Relaxed structures: Fd-3m ZnGa2O4(111) on F-43m SiC(111)B

2 cells of ZnGa2O4(111) on 8 of SiC(111)B, with [1-10] along [10-1]; the film is strained by +4.5% and +4.5% in the plane and −2.8% along its normal. The learned potential PET-MAD placed the film on the substrate, for up to three pairs of terminations. DFT then relaxed up to 6 Å on each side of the interface, with the rest of the substrate held and the rest of the film rigid, and the same atoms of each slab alone.

The interface (72 C, 32 Ga, 64 O, 72 Si and 16 Zn atoms), relaxed in r2SCAN+rVV10:
256
Lattice="6.1523 0 0 0 10.6561 0 0 0 53.76" pbc="T T F"
Si 1.499 2.637 6.749
Si 4.576 7.965 6.749
Si 0.001 0.042 6.751
Si 4.652 2.639 6.75
Si 3.078 5.37 6.751
Si 1.576 7.967 6.75
C 1.515 0.898 7.033
C 4.641 0.9 7.036
C 0.001 3.517 7.035
C 3.075 3.548 6.992
C 1.565 6.228 7.036
C 4.591 6.226 7.033
C 3.077 8.845 7.035
C 6.151 8.876 6.992
Si 1.546 0.883 8.915
Si 4.609 0.883 8.916
Si 0 3.559 8.915
Si 1.532 6.211 8.916
Si 4.622 6.211 8.915
Si 3.077 8.887 8.915
Si 3.076 3.551 9.001
Si 0 8.879 9.001
C 0.001 1.776 9.571
C 3.077 1.772 9.551
C 1.535 4.441 9.552
C 4.616 4.441 9.551
C 0.001 7.1 9.551
C 3.077 7.104 9.571
C 1.54 9.769 9.551
C 4.612 9.769 9.552
Si 0 1.776 11.45
Si 3.076 1.776 11.45
Si 1.538 4.44 11.45
Si 4.614 4.44 11.45
Si 0 7.104 11.45
Si 3.076 7.104 11.45
Si 1.538 9.768 11.45
Si 4.614 9.768 11.45
C 0 0 12.078
C 3.076 0 12.078
C 1.538 2.664 12.078
C 4.614 2.664 12.078
C 0 5.328 12.078
C 3.076 5.328 12.078
C 1.538 7.992 12.078
C 4.614 7.992 12.078
Si 0 0 13.961
Si 3.076 0 13.961
Si 1.538 2.664 13.961
Si 4.614 2.664 13.961
Si 0 5.328 13.961
Si 3.076 5.328 13.961
Si 1.538 7.992 13.961
Si 4.614 7.992 13.961
C 1.538 0.888 14.589
C 4.614 0.888 14.589
C 0 3.552 14.589
C 3.076 3.552 14.589
C 1.538 6.216 14.589
C 4.614 6.216 14.589
C 0 8.88 14.589
C 3.076 8.88 14.589
Si 1.538 0.888 16.473
Si 4.614 0.888 16.473
Si 0 3.552 16.473
Si 3.076 3.552 16.473
Si 1.538 6.216 16.473
Si 4.614 6.216 16.473
Si 0 8.88 16.473
Si 3.076 8.88 16.473
C 0 1.776 17.101
C 3.076 1.776 17.101
C 1.538 4.44 17.101
C 4.614 4.44 17.101
C 0 7.104 17.101
C 3.076 7.104 17.101
C 1.538 9.768 17.101
C 4.614 9.768 17.101
Si 0 1.776 18.985
Si 3.076 1.776 18.985
Si 1.538 4.44 18.985
Si 4.614 4.44 18.985
Si 0 7.104 18.985
Si 3.076 7.104 18.985
Si 1.538 9.768 18.985
Si 4.614 9.768 18.985
C 0 0 19.612
C 3.076 0 19.612
C 1.538 2.664 19.612
C 4.614 2.664 19.612
C 0 5.328 19.612
C 3.076 5.328 19.612
C 1.538 7.992 19.612
C 4.614 7.992 19.612
Si 0 0 21.496
Si 3.076 0 21.496
Si 1.538 2.664 21.496
Si 4.614 2.664 21.496
Si 0 5.328 21.496
Si 3.076 5.328 21.496
Si 1.538 7.992 21.496
Si 4.614 7.992 21.496
C 1.538 0.888 22.124
C 4.614 0.888 22.124
C 0 3.552 22.124
C 3.076 3.552 22.124
C 1.538 6.216 22.124
C 4.614 6.216 22.124
C 0 8.88 22.124
C 3.076 8.88 22.124
Si 1.537 0.877 24.04
Si 4.613 0.932 23.984
Si 0.013 3.554 24.044
Si 3.061 3.554 24.045
Si 4.615 6.22 24.025
Si 0.041 8.861 23.981
Si 3.036 8.861 23.98
Si 1.538 6.211 24.054
C 4.614 9.767 24.391
C 4.613 4.43 24.607
C 0.005 1.766 24.676
C 3.068 1.766 24.679
C 1.536 4.443 24.741
C 3.082 7.118 24.655
C 6.148 7.119 24.658
C 1.539 9.767 24.69
Si 4.615 9.753 26.129
Si 4.611 4.422 26.482
Si 3.122 1.729 26.604
Si 6.099 1.728 26.598
Si 0.011 7.145 26.583
Si 3.07 7.143 26.578
Si 1.534 4.511 26.729
Si 1.541 9.717 26.663
C 4.611 2.671 27.148
C 3.21 10.562 27.145
C 6.023 10.56 27.14
C 3.163 5.372 27.183
C 6.058 5.376 27.184
C 1.544 7.963 27.206
C 4.617 8.136 27.154
C 1.53 2.611 27.258
Si 4.623 9.765 28.264
Ga 4.604 5.878 28.642
Si 1.5 2.516 29.067
Zn 4.596 2.676 29.134
Zn 1.58 7.837 29.209
O 0.236 1.731 29.894
O 2.814 1.812 29.906
O 4.654 9.762 29.916
O 1.487 3.971 29.962
O 6.07 6.848 30.014
O 3.347 6.862 30.009
O 4.654 4.45 30.073
O 1.589 9.707 30.116
Ga 0.123 10.558 30.94
Ga 0.091 5.164 30.988
Ga 3.045 10.485 31.004
Ga 3.243 5.256 31.148
Ga 4.723 7.747 31.111
Ga 1.652 2.535 31.482
O 4.662 0.614 32.017
O 1.604 0.778 32.134
O 1.626 5.882 32.081
O 3.347 8.857 32.139
O 6.018 8.883 32.124
O 4.719 6.074 32.16
O 0.231 3.559 32.257
O 3.023 3.586 32.256
Zn 4.705 2.535 32.741
Zn 1.598 7.939 32.686
Ga 4.686 9.693 33.349
Ga 1.597 4.441 33.44
Zn 1.606 0.799 34.141
Zn 4.686 6.162 34.103
O 1.611 2.783 34.612
O 0.226 5.18 34.612
O 2.987 5.176 34.609
O 4.687 8.111 34.612
O 3.302 10.508 34.612
O 6.064 10.505 34.609
O 4.687 2.606 34.695
O 1.611 7.933 34.695
Ga 4.686 0.828 35.715
Ga 0.069 3.493 35.715
Ga 3.145 3.49 35.716
Ga 1.61 6.157 35.715
Ga 0.069 8.819 35.716
Ga 3.146 8.821 35.715
O 1.607 4.378 36.734
O 4.683 9.706 36.734
O 3.307 1.806 36.82
O 6.066 1.803 36.819
O 4.682 4.201 36.818
O 0.23 7.135 36.82
O 2.99 7.131 36.819
O 1.605 9.529 36.818
Zn 1.609 0.828 37.402
Zn 4.686 6.157 37.402
Ga 4.685 2.604 38.05
Ga 1.609 7.932 38.05
Zn 1.609 4.38 38.696
Zn 4.685 9.708 38.696
O 4.687 1.007 39.283
O 3.302 3.404 39.282
O 6.064 3.401 39.28
O 1.611 6.335 39.283
O 0.226 8.732 39.282
O 2.987 8.729 39.28
O 1.611 0.83 39.365
O 4.687 6.157 39.365
Ga 0.069 1.714 40.386
Ga 3.146 1.716 40.385
Ga 4.686 4.38 40.385
Ga 0.069 7.045 40.385
Ga 3.145 7.042 40.386
Ga 1.61 9.709 40.385
O 4.683 2.602 41.405
O 1.607 7.93 41.405
O 0.23 0.03 41.49
O 2.99 0.027 41.489
O 1.605 2.425 41.489
O 3.307 5.359 41.49
O 6.066 5.355 41.489
O 4.682 7.753 41.489
Zn 1.61 4.364 42.098
Zn 4.686 9.722 42.152
Ga 1.609 0.766 42.734
Ga 4.685 6.217 42.709
Zn 4.684 2.544 43.331
Zn 1.611 7.993 43.353
O 0.213 1.665 43.9
O 3.001 1.666 43.9
O 3.263 6.926 43.909
O 6.11 6.926 43.905
O 4.685 4.501 43.959
O 1.608 9.896 43.953
O 4.686 9.685 44.091
O 1.609 4.355 44.213
Ga 1.604 2.456 44.943
Ga 3.238 5.351 45.011
Ga 6.137 5.35 45.005
Ga 0.061 10.547 45.214
Ga 3.155 10.549 45.214
Ga 4.686 7.992 45.254
O 1.608 0.874 46.01
O 4.691 6.158 46.003
O 4.684 0.725 46.075
O 3.236 8.854 46.132
O 6.134 8.852 46.134
O 1.614 6.027 46.307
Zn 4.684 2.509 46.401
O 0.135 3.606 46.365
O 3.093 3.616 46.364
Zn 1.611 8.037 46.367
Ga 1.61 4.37 47.024

The strained slab of Fd-3m ZnGa2O4(111) alone (32 Ga, 64 O and 16 Zn atoms), relaxed in r2SCAN+rVV10:
112
Lattice="6.1523 0 0 0 10.6561 0 0 0 32" pbc="T T F"
Ga 4.683 6.161 7.022
Zn 4.685 2.509 7.715
O 0.007 6.924 7.681
O 3.205 6.92 7.679
Zn 1.608 8.01 7.661
O 4.686 4.509 7.753
O 0.155 1.679 7.931
O 3.062 1.679 7.93
O 1.608 4.372 8.043
O 4.684 9.655 8.033
O 1.609 9.796 7.977
Ga 1.609 2.54 8.809
Ga 0.08 10.632 8.843
Ga 3.137 10.632 8.843
Ga 0.159 5.182 9.046
Ga 3.055 5.183 9.046
Ga 4.685 8.079 9.113
O 4.683 6.183 9.844
O 1.608 0.843 9.96
O 4.684 0.633 10.1
O 0.187 3.607 10.145
O 3.028 3.607 10.144
O 1.607 6.034 10.088
O 3.289 8.873 10.149
O 6.081 8.875 10.148
Zn 4.684 2.539 10.701
Zn 1.608 7.99 10.722
Ga 1.607 4.319 11.348
Ga 4.683 9.766 11.324
Zn 1.607 0.813 11.903
Zn 4.683 6.169 11.959
O 4.687 2.604 12.645
O 1.611 2.781 12.562
O 0.226 5.179 12.562
O 2.987 5.175 12.56
O 1.611 7.932 12.645
O 4.687 8.11 12.562
O 3.302 10.507 12.562
O 6.063 10.503 12.56
Ga 4.686 0.827 13.665
Ga 0.069 3.491 13.665
Ga 3.144 3.489 13.666
Ga 1.609 6.155 13.665
Ga 0.068 8.817 13.666
Ga 3.145 8.819 13.665
O 1.606 4.376 14.684
O 4.682 9.704 14.684
O 3.306 1.805 14.77
O 6.066 1.801 14.769
O 4.681 4.199 14.768
O 0.23 7.133 14.77
O 2.99 7.129 14.769
O 1.605 9.527 14.768
Zn 1.609 0.827 15.352
Zn 4.685 6.155 15.352
Ga 4.684 2.602 16
Ga 1.608 7.93 16
Zn 1.608 4.378 16.646
Zn 4.684 9.706 16.646
O 4.687 1.005 17.233
O 3.302 3.403 17.232
O 6.063 3.399 17.23
O 1.611 6.333 17.233
O 0.226 8.731 17.232
O 2.987 8.727 17.23
O 1.611 0.828 17.315
O 4.687 6.156 17.315
Ga 0.068 1.713 18.336
Ga 3.145 1.715 18.335
Ga 4.686 4.379 18.336
Ga 0.069 7.043 18.335
Ga 3.144 7.041 18.336
Ga 1.609 9.707 18.336
O 0.23 0.029 19.44
O 2.99 0.025 19.439
O 1.605 2.423 19.439
O 4.682 2.6 19.355
O 3.306 5.357 19.44
O 6.066 5.353 19.439
O 4.681 7.751 19.439
O 1.606 7.928 19.355
Zn 1.609 4.363 20.048
Zn 4.686 9.721 20.103
Ga 1.608 0.765 20.684
Ga 4.684 6.216 20.66
Zn 4.684 2.543 21.281
Zn 1.61 7.991 21.303
O 0.213 1.664 21.851
O 3.001 1.665 21.851
O 4.685 4.499 21.909
O 3.262 6.925 21.86
O 6.11 6.925 21.855
O 1.608 9.894 21.904
O 4.685 9.683 22.041
O 1.608 4.353 22.163
Ga 1.604 2.454 22.893
Ga 3.238 5.349 22.962
Ga 6.136 5.349 22.955
Ga 4.685 7.99 23.204
Ga 0.06 10.546 23.165
Ga 3.155 10.548 23.164
O 4.684 0.724 24.026
O 1.608 0.872 23.96
O 4.69 6.156 23.953
O 3.236 8.852 24.082
O 6.134 8.85 24.084
O 0.134 3.604 24.315
O 3.093 3.615 24.315
O 1.613 6.026 24.257
Zn 1.611 8.035 24.317
Zn 4.684 2.507 24.351
Ga 1.61 4.368 24.975
